Relaxed point defects in BiVO4 (Pbcn)

Each is one defect in a periodic cell, named by the atoms that it adds and removes. Nearby atoms may have rearranged, and its site needn't be the most stable one. Unless it was free, the lattice is the bulk crystal's, which may come from another functional.

O in place of one Bi atom (Bi15O65V16, charge -2, atomic moments summing to 0.9 μB), loosely relaxed in r2SCAN:
96
Lattice="0 0 -10.6134 10.0459 0 -5.3067 0 -11.9791 0" pbc="T T T"
O 9.255 -0.812 -15.218
Bi 7.541 -4.617 -14.575
V 7.527 -1.302 -14.359
O 6.342 -6.437 -13.734
O 6.113 -0.491 -13.681
O 9.278 -8.236 -13.447
O 8.165 -2.472 -13.32
O 6.794 -9.698 -13.097
O 5.733 -3.7 -13.077
O 8.581 -11.869 -12.769
O 8.75 -5.542 -12.829
V 7.529 -10.744 -11.973
Bi 7.603 -7.446 -12.019
V 5.009 -4.731 -11.955
V 2.511 -10.708 -11.907
Bi 2.457 -7.453 -11.862
Bi 4.97 -1.375 -11.877
O 1.423 -11.785 -11.14
O 6.219 -11.525 -11.051
O 6.297 -5.578 -11.09
O 1.299 -5.55 -11.058
O 8.372 -9.689 -10.936
O 3.272 -9.629 -10.814
O 4.25 -3.694 -10.842
O 9.341 -3.69 -10.797
O 5.79 -8.308 -10.406
O 0.783 -8.243 -10.45
O 6.795 -2.312 -10.413
O 1.75 -2.365 -10.3
O 3.719 -6.421 -10.182
O 8.774 -6.388 -10.216
O 3.836 -0.405 -10.116
O 8.808 -0.368 -10.083
Bi 5.012 -10.529 -9.298
Bi 10.027 -10.531 -9.296
V 0.007 -7.301 -9.299
V 5.048 -7.239 -9.33
Bi 2.513 -4.551 -9.286
Bi 7.53 -4.574 -9.334
V 7.537 -1.281 -9.285
V 2.52 -1.267 -9.239
O 6.289 -6.326 -8.468
O 1.286 -6.413 -8.406
O 6.259 -0.416 -8.411
O 4.335 -8.254 -8.171
O 9.293 -8.242 -8.197
O 3.357 -2.325 -8.188
O 8.299 -2.339 -8.211
O 1.356 -0.47 -8.243
O 6.869 -9.683 -7.922
O 1.873 -9.522 -7.691
O 0.771 -3.676 -7.719
O 5.818 -3.637 -7.724
O 8.774 -5.538 -7.552
O 3.836 -11.514 -7.5
O 3.746 -5.526 -7.505
O 8.888 -11.56 -7.382
V 2.489 -10.66 -6.66
V 7.567 -10.593 -6.667
Bi 2.535 -7.397 -6.685
Bi 7.544 -7.361 -6.653
Bi 5.044 -1.319 -6.672
V 0.012 -4.714 -6.62
V 5.042 -4.672 -6.633
Bi 0.043 -1.326 -6.635
O 1.141 -11.469 -5.758
O 6.22 -11.419 -5.812
O 6.298 -5.563 -5.755
O 8.186 -9.39 -5.69
O 1.286 -5.592 -5.744
O 3.247 -9.678 -5.491
O 9.304 -3.693 -5.527
O 4.332 -3.638 -5.504
O 0.775 -8.288 -5.063
O 5.718 -8.287 -5.115
O 1.845 -2.333 -5.123
O 6.903 -2.195 -5.013
O 8.766 -6.411 -4.89
O 3.802 -0.392 -4.882
O 3.738 -6.383 -4.845
O 8.427 -11.727 -4.661
Bi 5.014 -10.543 -3.991
V 5.01 -7.264 -3.975
V 0.01 -7.219 -3.996
Bi 2.537 -4.633 -3.97
V 2.552 -1.285 -4.014
O 1.203 -0.437 -3.212
O 1.271 -6.357 -3.084
O 4.283 -8.332 -2.888
O 3.249 -2.303 -2.858
O 1.701 -9.684 -2.389
O 0.782 -3.64 -2.415
O 3.784 -11.553 -2.207
O 3.755 -5.608 -2.23
Bi 0.175 -1.411 -1.467
V 0.009 -4.707 -1.33

V in place of one O atom (Bi16O63V17, charge +1, atomic moments summing to 3.7 μB), loosely relaxed in r2SCAN:
96
Lattice="0 0 -10.6134 10.0459 0 -5.3067 0 -11.9791 0" pbc="T T T"
Bi 7.532 -4.622 -14.579
V 7.55 -1.25 -14.555
V 10.04 -7.265 -14.529
O 6.258 -6.34 -13.654
O 6.509 -0.236 -13.521
O 8.337 -2.271 -13.428
O 9.379 -8.355 -13.338
O 6.707 -9.574 -13.01
O 5.775 -3.671 -13.037
O 8.802 -5.626 -12.851
O 9.1 -11.285 -12.794
V 7.474 -10.852 -12.013
V 5 -4.706 -11.958
V 10.039 -4.739 -11.972
Bi 10.006 -1.569 -12.033
V 9.976 -9.615 -11.921
Bi 7.384 -7.449 -11.853
Bi 5.035 -1.377 -11.887
O 1.247 -11.675 -11.185
O 1.247 -5.627 -11.05
O 6.222 -11.601 -10.971
O 6.255 -5.555 -11.015
O 3.226 -9.682 -10.857
O 8.315 -9.635 -10.875
O 9.253 -3.657 -10.919
O 4.236 -3.647 -10.873
O 5.761 -8.264 -10.356
O 1.758 -2.392 -10.389
O 6.759 -2.342 -10.389
O 0.754 -8.295 -10.326
O 8.793 -0.433 -10.257
O 3.717 -6.399 -10.183
O 8.719 -6.361 -10.174
O 3.772 -0.421 -10.209
Bi 0.076 -10.686 -9.534
V 4.988 -7.227 -9.25
V 10.01 -7.235 -9.333
Bi 2.526 -4.582 -9.318
Bi 7.499 -4.58 -9.296
V 2.523 -1.328 -9.317
V 7.532 -1.281 -9.318
Bi 10.038 -10.675 -9.228
Bi 5.034 -10.578 -9.242
O 1.285 -6.387 -8.388
O 6.292 -6.399 -8.364
O 1.265 -0.482 -8.431
O 6.213 -0.479 -8.404
O 8.308 -2.364 -8.265
O 4.227 -8.304 -8.184
O 9.291 -8.293 -8.239
O 3.32 -2.351 -8.218
O 0.734 -3.642 -7.75
O 6.746 -9.745 -7.695
O 5.804 -3.668 -7.7
O 3.78 -5.6 -7.557
O 8.678 -11.781 -7.473
O 3.893 -11.547 -7.527
O 8.803 -5.652 -7.542
O 1.638 -9.853 -7.366
Bi 10.014 -1.528 -6.691
Bi 4.999 -1.392 -6.711
V 7.501 -10.808 -6.602
Bi 7.566 -7.442 -6.64
Bi 2.585 -7.342 -6.634
V 10.04 -4.761 -6.649
V 5.052 -4.737 -6.624
V 2.759 -10.776 -6.323
O 1.286 -5.556 -5.757
O 6.264 -11.644 -5.652
O 6.341 -5.591 -5.725
O 9.246 -3.725 -5.571
O 8.35 -9.759 -5.548
O 4.266 -3.711 -5.546
O 3.406 -9.529 -5.409
O 0.599 -8.239 -5.301
O 1.683 -2.356 -5.132
O 3.456 -0.259 -5.115
O 5.864 -8.283 -5.007
O 3.78 -6.372 -4.897
O 6.733 -2.32 -4.934
O 8.718 -6.486 -4.814
O 8.863 -0.472 -4.832
V 2.445 -1.284 -4.069
V 5.04 -7.217 -3.97
Bi 2.519 -4.58 -3.995
Bi 5.179 -10.369 -3.833
O 1.316 -6.459 -3.166
O 1.144 -0.517 -3.143
O 3.336 -2.275 -3.038
O 4.28 -8.281 -2.881
O 1.786 -9.709 -2.469
O 0.769 -3.705 -2.427
O 3.847 -11.57 -2.264
O 3.708 -5.577 -2.218
V 2.553 -10.742 -1.371
Bi 2.484 -7.404 -1.334

V in place of one O atom (Bi16O63V17, charge +3, atomic moments summing to 3.6 μB), loosely relaxed in r2SCAN:
96
Lattice="0 0 -10.6134 10.0459 0 -5.3067 0 -11.9791 0" pbc="T T T"
Bi 7.518 -4.596 -14.577
V 7.545 -1.238 -14.592
O 6.222 -6.311 -13.626
O 8.329 -2.28 -13.477
O 6.545 -0.215 -13.538
O 9.439 -8.335 -13.385
O 5.766 -3.671 -13.052
O 6.688 -9.556 -13.04
O 9.09 -11.185 -12.802
O 8.762 -5.625 -12.821
V 7.398 -10.798 -12.106
V 2.578 -10.792 -11.969
V 9.838 -9.496 -11.996
V 10.035 -4.769 -11.96
V 4.987 -4.701 -11.974
Bi 9.994 -1.673 -12.035
Bi 5.064 -1.42 -11.886
Bi 7.357 -7.305 -11.839
O 1.321 -11.741 -11.138
O 6.27 -11.641 -10.987
O 1.206 -5.667 -11.018
O 6.265 -5.529 -11.003
O 3.278 -9.724 -10.867
O 8.274 -9.723 -10.903
O 9.267 -3.664 -10.912
O 4.245 -3.626 -10.899
O 0.796 -8.318 -10.38
O 1.755 -2.402 -10.406
O 6.779 -2.354 -10.39
O 5.766 -8.247 -10.34
O 3.72 -6.387 -10.19
O 8.875 -0.471 -10.21
O 3.82 -0.447 -10.22
O 8.704 -6.386 -10.133
Bi 0.093 -10.726 -9.517
Bi 5.082 -10.578 -9.309
V 9.994 -7.277 -9.317
V 0.038 -7.238 -9.301
Bi 2.517 -4.596 -9.309
Bi 7.491 -4.567 -9.253
V 2.53 -1.325 -9.339
V 7.588 -1.292 -9.337
V 4.975 -7.218 -9.24
Bi 9.983 -10.593 -8.986
O 1.297 -6.376 -8.392
O 1.27 -0.495 -8.432
O 6.325 -0.441 -8.371
O 6.258 -6.363 -8.342
O 9.302 -8.416 -8.24
O 4.201 -8.305 -8.193
O 3.322 -2.347 -8.238
O 8.336 -2.344 -8.229
O 6.741 -9.698 -7.651
O 0.732 -3.666 -7.74
O 5.794 -3.628 -7.684
O 3.924 -11.556 -7.607
O 8.841 -11.576 -7.469
O 8.807 -5.686 -7.535
O 3.759 -5.59 -7.539
O 1.554 -9.93 -7.228
Bi 5.069 -1.453 -6.776
V 7.488 -10.757 -6.573
Bi 7.519 -7.408 -6.59
Bi 2.595 -7.338 -6.634
V 10.028 -4.786 -6.636
V 5.034 -4.728 -6.617
V 2.863 -10.794 -6.405
O 6.254 -11.629 -5.667
O 1.247 -5.611 -5.746
O 6.325 -5.573 -5.712
O 9.239 -3.717 -5.583
O 8.282 -9.726 -5.486
O 3.502 -9.515 -5.463
O 4.253 -3.704 -5.549
O 0.564 -8.307 -5.266
O 1.664 -2.322 -5.152
O 3.398 -0.179 -5.113
O 5.871 -8.257 -4.982
O 6.693 -2.295 -4.965
O 3.77 -6.371 -4.899
O 8.861 -0.478 -4.892
O 8.7 -6.477 -4.813
V 2.451 -1.285 -4.067
V 5.017 -7.209 -3.952
Bi 2.498 -4.598 -3.979
Bi 5.093 -10.372 -3.931
O 1.296 -6.513 -3.161
O 3.338 -2.302 -3.067
O 1.185 -0.487 -3.146
O 4.251 -8.298 -2.899
O 1.714 -9.753 -2.411
O 0.784 -3.736 -2.406
O 3.844 -11.588 -2.289
O 3.679 -5.561 -2.226
Bi 0.033 -1.603 -1.36
Bi 2.475 -7.435 -1.308

V in place of one O atom (Bi16O63V17, charge +5, atomic moments summing to 1.8 μB), loosely relaxed in r2SCAN:
96
Lattice="0 0 -10.6134 10.0459 0 -5.3067 0 -11.9791 0" pbc="T T T"
Bi 7.492 -4.585 -14.524
O 6.179 -6.298 -13.614
O 6.55 -0.121 -13.605
O 8.296 -2.23 -13.465
O 9.797 -8.468 -13.38
O 6.664 -9.518 -13.051
O 5.78 -3.675 -13.064
O 8.983 -11.206 -12.891
O 8.717 -5.53 -12.773
V 7.403 -10.739 -12.155
Bi 10.037 -1.567 -12.083
V 4.987 -4.694 -11.976
V 9.888 -9.607 -11.933
V 10.029 -4.689 -11.948
Bi 7.378 -7.218 -11.836
Bi 5.079 -1.456 -11.83
O 1.327 -11.711 -11.179
O 6.27 -11.531 -11.074
O 8.29 -9.655 -10.99
O 1.093 -5.8 -10.956
O 6.265 -5.519 -10.995
O 3.351 -9.719 -10.92
O 4.3 -3.575 -10.908
O 9.321 -3.603 -10.864
O 0.846 -8.375 -10.464
O 1.804 -2.385 -10.462
O 5.803 -8.226 -10.372
O 6.776 -2.289 -10.377
O 3.731 -6.334 -10.229
O 3.841 -0.423 -10.25
O 8.854 -0.404 -10.198
O 8.707 -6.39 -10.092
Bi 0.027 -10.708 -9.648
V 0.142 -7.273 -9.392
V 2.525 -1.289 -9.375
Bi 5.034 -10.476 -9.347
V 10.01 -7.301 -9.337
V 4.984 -7.182 -9.293
Bi 2.5 -4.559 -9.304
V 7.604 -1.253 -9.308
Bi 7.507 -4.551 -9.212
Bi 10.002 -10.625 -8.958
O 1.187 -0.514 -8.539
O 1.303 -6.317 -8.423
O 6.311 -0.404 -8.376
O 4.174 -8.273 -8.285
O 6.217 -6.327 -8.324
O 3.309 -2.305 -8.256
O 9.316 -8.391 -8.244
O 8.341 -2.339 -8.219
O 3.674 -11.414 -7.706
O 6.724 -9.667 -7.688
O 0.735 -3.602 -7.741
O 5.831 -3.62 -7.652
O 8.812 -11.613 -7.469
O 8.731 -5.632 -7.455
O 3.717 -5.511 -7.54
Bi 5.159 -1.586 -6.809
Bi 2.547 -7.208 -6.673
V 7.453 -10.768 -6.636
Bi 7.481 -7.431 -6.59
V 10.005 -4.811 -6.583
V 5.04 -4.745 -6.59
V 2.938 -10.979 -6.234
O 1.187 -10.9 -6.225
O 1.218 -5.601 -5.76
O 6.224 -11.612 -5.708
O 3.527 -9.529 -5.692
O 6.309 -5.604 -5.682
O 8.269 -9.754 -5.523
O 4.303 -3.681 -5.539
O 9.271 -3.713 -5.519
O 0.603 -8.336 -5.28
O 1.755 -2.224 -5.18
O 5.868 -8.262 -5.006
O 6.678 -2.275 -5
O 3.572 -0.177 -5.042
O 3.76 -6.344 -4.935
O 8.852 -0.5 -4.925
O 8.686 -6.624 -4.693
V 5.011 -7.197 -3.995
V 2.5 -1.288 -4.003
V 7.538 -1.22 -3.998
Bi 5.154 -10.408 -3.928
Bi 2.456 -4.604 -3.936
O 1.284 -6.505 -3.169
O 1.201 -0.495 -3.152
O 4.219 -8.276 -2.959
O 3.28 -2.37 -2.995
O 1.771 -9.751 -2.447
O 0.801 -3.785 -2.354
O 3.84 -11.629 -2.347
O 3.635 -5.505 -2.214
V 2.615 -10.798 -1.391
Bi 2.517 -7.444 -1.358
Bi 0.046 -1.652 -1.346

V in place of one O atom (Bi16O63V17, charge +7), loosely relaxed in r2SCAN:
96
Lattice="0 0 -10.6134 10.0459 0 -5.3067 0 -11.9791 0" pbc="T T T"
V 7.56 -1.227 -14.558
Bi 7.462 -4.585 -14.514
O 6.194 -6.317 -13.672
O 6.659 -0.032 -13.558
O 8.285 -2.25 -13.416
O 6.599 -9.484 -13.006
O 5.757 -3.701 -13.031
O 9.061 -11.154 -12.763
O 8.656 -5.478 -12.758
V 7.326 -10.736 -12.156
V 2.638 -10.814 -12.001
V 4.95 -4.724 -11.968
V 10.02 -4.701 -11.965
Bi 10.044 -1.606 -11.988
Bi 7.379 -7.23 -11.866
V 9.952 -9.786 -11.805
Bi 5.034 -1.51 -11.775
O 1.303 -11.649 -11.153
O 8.318 -9.589 -11.07
O 1.109 -5.782 -11.065
O 6.261 -11.463 -11.036
O 3.41 -9.706 -10.981
O 6.24 -5.552 -11.025
O 4.258 -3.575 -10.886
O 9.356 -3.61 -10.842
O 0.845 -8.378 -10.448
O 5.806 -8.223 -10.391
O 1.762 -2.337 -10.43
O 6.757 -2.267 -10.364
O 3.748 -6.298 -10.281
O 3.799 -0.394 -10.258
O 8.721 -6.435 -10.112
O 8.856 -0.4 -10.14
V 0.354 -6.897 -9.844
Bi 0.011 -10.641 -9.657
Bi 5.014 -10.413 -9.304
V 9.992 -7.341 -9.328
V 4.965 -7.159 -9.344
Bi 2.594 -4.371 -9.269
V 2.493 -1.237 -9.349
V 7.581 -1.243 -9.272
Bi 7.482 -4.521 -9.246
Bi 10.001 -10.663 -8.858
O 1.196 -0.446 -8.493
O 1.181 -6.307 -8.441
O 6.304 -0.38 -8.351
O 4.137 -8.258 -8.333
O 6.194 -6.324 -8.345
O 3.292 -2.332 -8.281
O 9.292 -8.361 -8.184
O 8.292 -2.351 -8.189
O 0.26 -8.85 -7.797
O 3.645 -11.422 -7.687
O 6.712 -9.642 -7.705
O 0.743 -3.599 -7.731
O 3.684 -5.504 -7.575
O 5.831 -3.653 -7.646
O 8.693 -5.595 -7.53
O 8.782 -11.648 -7.39
Bi 2.515 -7.241 -6.781
Bi 7.434 -7.451 -6.67
V 9.952 -4.757 -6.685
Bi 5.205 -1.609 -6.749
V 7.411 -10.759 -6.629
V 5.024 -4.773 -6.599
V 2.951 -11.036 -6.197
O 1.168 -11.028 -6.034
O 1.208 -5.639 -5.802
O 6.187 -11.596 -5.703
O 3.49 -9.569 -5.673
O 6.265 -5.65 -5.678
O 9.243 -3.699 -5.58
O 8.221 -9.746 -5.522
O 4.292 -3.7 -5.542
O 0.565 -8.516 -5.203
O 5.843 -8.285 -5.073
O 1.775 -2.205 -5.122
O 3.745 -6.348 -5.011
O 6.659 -2.247 -4.961
O 3.629 -0.219 -5.027
O 8.863 -0.514 -4.857
O 8.723 -6.585 -4.733
V 5.03 -7.169 -4.093
Bi 2.464 -4.61 -4.034
Bi 5.136 -10.399 -3.92
V 2.527 -1.28 -3.932
O 1.29 -6.539 -3.219
O 1.216 -0.485 -3.089
O 4.218 -8.246 -3.028
O 3.286 -2.386 -2.941
O 1.817 -9.751 -2.459
O 3.835 -11.668 -2.37
O 0.744 -3.744 -2.431
O 3.651 -5.533 -2.277
Bi 2.648 -7.514 -1.524
Bi 0 -1.627 -1.31

V in place of one O atom (Bi16O63V17, charge -1, atomic moments summing to 1.8 μB), relaxed in r2SCAN:
96
Lattice="0 0 -10.6134 10.0459 0 -5.3067 0 -11.9791 0" pbc="T T T"
Bi 10.027 -9.992 -14.381
O 6.304 -6.368 -13.713
O 8.391 -2.303 -13.722
O 6.189 -0.461 -13.749
O 9.311 -8.17 -13.401
O 6.756 -9.742 -13.072
O 5.811 -3.607 -13.013
O 8.834 -5.598 -12.878
O 8.646 -11.745 -12.829
Bi 9.994 -1.434 -12.059
V 7.476 -10.802 -11.957
Bi 7.641 -7.439 -11.992
Bi 4.955 -1.358 -12.006
V 5.065 -4.651 -11.909
V 10.038 -4.749 -11.909
V 2.701 -10.788 -11.581
O 6.225 -11.596 -11.012
O 6.36 -5.496 -11.045
O 8.333 -9.704 -10.916
O 1.077 -5.832 -10.864
O 9.195 -3.703 -10.884
O 4.28 -3.615 -10.84
O 3.365 -9.563 -10.637
O 3.451 -0.305 -10.419
O 5.843 -8.291 -10.32
O 1.571 -2.329 -10.331
O 8.659 -6.505 -10.163
O 6.762 -2.308 -10.22
O 8.824 -0.405 -10.219
O 3.836 -6.314 -10.144
V 0.035 -7.033 -9.369
V 5.051 -7.215 -9.26
Bi 7.544 -4.607 -9.313
V 2.429 -1.286 -9.316
Bi 2.553 -4.633 -9.204
V 7.62 -1.246 -9.243
Bi 5.204 -10.329 -9.121
O 6.291 -6.338 -8.367
O 1.25 -0.45 -8.365
O 1.405 -6.445 -8.346
O 3.348 -2.314 -8.317
O 4.324 -8.295 -8.162
O 8.471 -2.257 -8.179
O 6.538 -0.275 -8.188
O 9.43 -8.382 -7.971
O 1.818 -9.586 -7.726
O 6.752 -9.622 -7.686
O 8.965 -5.707 -7.688
O 5.815 -3.633 -7.701
O 3.837 -11.536 -7.596
O 9.05 -11.32 -7.587
O 0.842 -3.716 -7.642
O 3.726 -5.512 -7.495
V 7.475 -10.959 -6.662
V 2.553 -10.741 -6.691
Bi 7.449 -7.587 -6.657
V 5.011 -4.663 -6.626
Bi 4.989 -1.432 -6.608
Bi 2.381 -7.443 -6.496
O 1.182 -11.575 -5.906
O 6.094 -11.561 -5.694
O 6.235 -5.554 -5.71
O 8.421 -9.649 -5.645
O 1.144 -5.669 -5.595
O 9.153 -3.786 -5.647
O 4.227 -3.587 -5.573
O 3.224 -9.71 -5.537
O 8.522 -0.43 -5.221
O 0.742 -8.306 -5.069
O 5.795 -8.291 -5.087
O 6.635 -2.39 -5.077
O 1.676 -2.355 -5.031
O 8.629 -6.481 -4.92
O 3.694 -0.409 -4.949
O 3.754 -6.367 -4.844
Bi 0.032 -10.472 -4.339
Bi 7.509 -4.588 -4.075
V 7.467 -1.277 -4.097
V 5.056 -7.208 -4.008
V 2.481 -1.3 -3.992
Bi 4.961 -10.59 -3.934
V 0.006 -7.139 -3.891
Bi 2.535 -4.569 -3.864
O 1.276 -0.399 -3.132
O 1.465 -6.478 -3.034
O 4.277 -8.258 -2.886
O 3.299 -2.326 -2.889
O 0.946 -3.803 -2.269
O 3.844 -11.539 -2.232
O 3.784 -5.527 -2.189
O 1.76 -9.533 -2.147
V 0.004 -9.791 -1.429
Bi 2.677 -7.48 -1.433
V 0.012 -4.842 -1.304
Bi 0.03 -1.342 -1.349
O 0.93 -11.288 -0.498

V in place of one O atom (Bi16O63V17, charge +2, atomic moments summing to 4.5 μB), loosely relaxed in r2SCAN:
96
Lattice="0 0 -10.6134 10.0459 0 -5.3067 0 -11.9791 0" pbc="T T T"
Bi 7.51 -4.63 -14.574
V 7.562 -1.232 -14.604
O 6.207 -6.323 -13.63
O 8.352 -2.272 -13.49
O 6.571 -0.203 -13.538
O 9.47 -8.345 -13.382
O 6.681 -9.553 -12.959
O 5.783 -3.669 -13.045
O 8.792 -5.646 -12.863
O 9.127 -11.179 -12.806
Bi 10.019 -1.689 -12.056
V 7.49 -10.874 -12.029
V 2.59 -10.785 -11.97
V 9.861 -9.459 -12.009
V 10.033 -4.792 -11.978
V 4.983 -4.7 -11.975
Bi 2.394 -7.48 -11.874
Bi 7.308 -7.445 -11.854
Bi 5.072 -1.439 -11.877
O 1.331 -11.734 -11.154
O 6.256 -11.645 -10.974
O 1.144 -5.697 -10.968
O 6.234 -5.557 -11.012
O 8.343 -9.631 -10.863
O 9.24 -3.687 -10.946
O 4.251 -3.615 -10.896
O 3.27 -9.72 -10.848
O 0.789 -8.325 -10.424
O 1.746 -2.387 -10.412
O 6.766 -2.364 -10.403
O 5.753 -8.256 -10.348
O 8.812 -0.417 -10.288
O 3.691 -6.395 -10.177
O 3.823 -0.449 -10.21
O 8.682 -6.425 -10.137
Bi 0.114 -10.67 -9.547
V 7.578 -1.278 -9.37
Bi 5.082 -10.585 -9.301
V 9.989 -7.272 -9.335
V 0.045 -7.185 -9.313
Bi 2.511 -4.604 -9.287
Bi 7.465 -4.59 -9.298
V 2.532 -1.326 -9.334
V 4.962 -7.216 -9.248
Bi 9.98 -10.541 -9.002
O 6.231 -6.346 -8.361
O 1.273 -0.493 -8.442
O 6.33 -0.441 -8.379
O 9.316 -8.429 -8.252
O 1.322 -6.367 -8.35
O 8.365 -2.318 -8.287
O 4.2 -8.297 -8.188
O 3.314 -2.358 -8.234
O 0.753 -3.671 -7.737
O 5.802 -3.622 -7.695
O 3.933 -11.565 -7.597
O 6.717 -9.713 -7.644
O 8.787 -5.677 -7.552
O 8.855 -11.56 -7.476
O 3.75 -5.567 -7.536
O 1.566 -9.944 -7.248
Bi 5.057 -1.43 -6.763
V 7.497 -10.759 -6.578
Bi 7.51 -7.407 -6.571
Bi 2.582 -7.348 -6.635
V 10.002 -4.797 -6.629
V 5.031 -4.707 -6.626
V 2.874 -10.777 -6.386
O 6.295 -11.662 -5.67
O 1.213 -5.63 -5.717
O 6.297 -5.576 -5.717
O 4.252 -3.686 -5.551
O 9.216 -3.71 -5.598
O 8.27 -9.712 -5.477
O 3.487 -9.504 -5.477
O 0.609 -8.302 -5.275
O 1.645 -2.347 -5.135
O 3.381 -0.211 -5.14
O 5.872 -8.25 -4.992
O 6.715 -2.3 -4.964
O 3.751 -6.365 -4.893
O 8.878 -0.461 -4.896
O 8.645 -6.475 -4.85
V 2.446 -1.296 -4.074
V 5.003 -7.21 -3.963
Bi 2.494 -4.603 -3.95
Bi 5.205 -10.331 -3.811
O 1.26 -6.498 -3.135
O 3.337 -2.309 -3.066
O 1.203 -0.487 -3.146
O 4.261 -8.308 -2.903
O 1.737 -9.733 -2.409
O 0.795 -3.746 -2.377
O 3.881 -11.566 -2.267
O 3.668 -5.535 -2.218
Bi 0.045 -1.591 -1.365

V in place of one O atom (Bi16O63V17, charge +4, atomic moments summing to 2.8 μB), loosely relaxed in r2SCAN:
96
Lattice="0 0 -10.6134 10.0459 0 -5.3067 0 -11.9791 0" pbc="T T T"
Bi 7.509 -4.605 -14.526
O 6.192 -6.309 -13.628
O 6.516 -0.155 -13.599
O 8.298 -2.214 -13.481
O 9.775 -8.43 -13.365
O 6.709 -9.518 -13.081
O 5.79 -3.678 -13.052
O 9.043 -11.224 -12.899
O 8.738 -5.551 -12.798
V 7.403 -10.835 -12.12
Bi 10.024 -1.51 -12.097
V 4.995 -4.701 -11.972
V 10.024 -4.682 -11.96
V 9.922 -9.624 -11.946
Bi 7.371 -7.318 -11.869
Bi 5.066 -1.445 -11.823
O 1.305 -11.699 -11.185
O 6.25 -11.585 -10.994
O 8.356 -9.663 -11.006
O 1.114 -5.753 -10.979
O 6.264 -5.552 -11.011
O 3.323 -9.704 -10.898
O 4.296 -3.596 -10.894
O 9.294 -3.612 -10.877
O 0.836 -8.347 -10.451
O 1.795 -2.382 -10.462
O 5.806 -8.252 -10.38
O 6.771 -2.307 -10.376
O 3.731 -6.346 -10.229
O 3.821 -0.421 -10.23
O 8.844 -0.411 -10.207
O 8.715 -6.403 -10.115
Bi 0.007 -10.694 -9.634
V 0.117 -7.256 -9.364
V 10.022 -7.299 -9.355
V 2.518 -1.298 -9.364
Bi 5.026 -10.506 -9.332
V 4.994 -7.192 -9.306
Bi 7.514 -4.572 -9.259
Bi 2.503 -4.546 -9.318
V 7.589 -1.259 -9.312
Bi 9.993 -10.612 -8.986
O 1.189 -0.506 -8.538
O 1.319 -6.315 -8.434
O 6.297 -0.421 -8.362
O 9.321 -8.38 -8.253
O 4.186 -8.261 -8.279
O 6.222 -6.328 -8.345
O 3.301 -2.316 -8.249
O 8.337 -2.334 -8.227
O 0.729 -3.601 -7.752
O 3.668 -11.432 -7.666
O 6.723 -9.683 -7.697
O 5.833 -3.608 -7.652
O 8.802 -11.618 -7.485
O 8.73 -5.627 -7.471
O 3.724 -5.504 -7.543
Bi 5.15 -1.569 -6.782
Bi 2.551 -7.206 -6.674
V 7.457 -10.77 -6.636
Bi 7.494 -7.419 -6.592
V 10 -4.791 -6.601
V 5.043 -4.731 -6.599
V 2.946 -10.989 -6.185
O 1.191 -10.961 -6.148
O 1.222 -5.592 -5.768
O 6.248 -11.622 -5.701
O 3.488 -9.514 -5.69
O 6.306 -5.602 -5.694
O 8.276 -9.739 -5.533
O 4.3 -3.679 -5.538
O 9.263 -3.699 -5.532
O 0.644 -8.341 -5.27
O 1.745 -2.227 -5.176
O 5.853 -8.248 -5.026
O 6.673 -2.28 -5.011
O 3.592 -0.193 -5.012
O 3.747 -6.34 -4.932
O 8.841 -0.488 -4.939
O 8.672 -6.586 -4.724
V 5.006 -7.19 -4
V 2.493 -1.291 -4.005
V 7.522 -1.214 -4.012
Bi 5.21 -10.352 -3.85
Bi 2.455 -4.6 -3.94
O 1.281 -6.488 -3.169
O 1.203 -0.48 -3.155
O 4.229 -8.269 -2.951
O 3.274 -2.365 -2.99
O 1.772 -9.733 -2.449
O 0.786 -3.765 -2.377
O 3.851 -11.604 -2.301
O 3.647 -5.511 -2.224
V 2.599 -10.779 -1.381
Bi 0.042 -1.622 -1.359
Bi 2.493 -7.434 -1.346
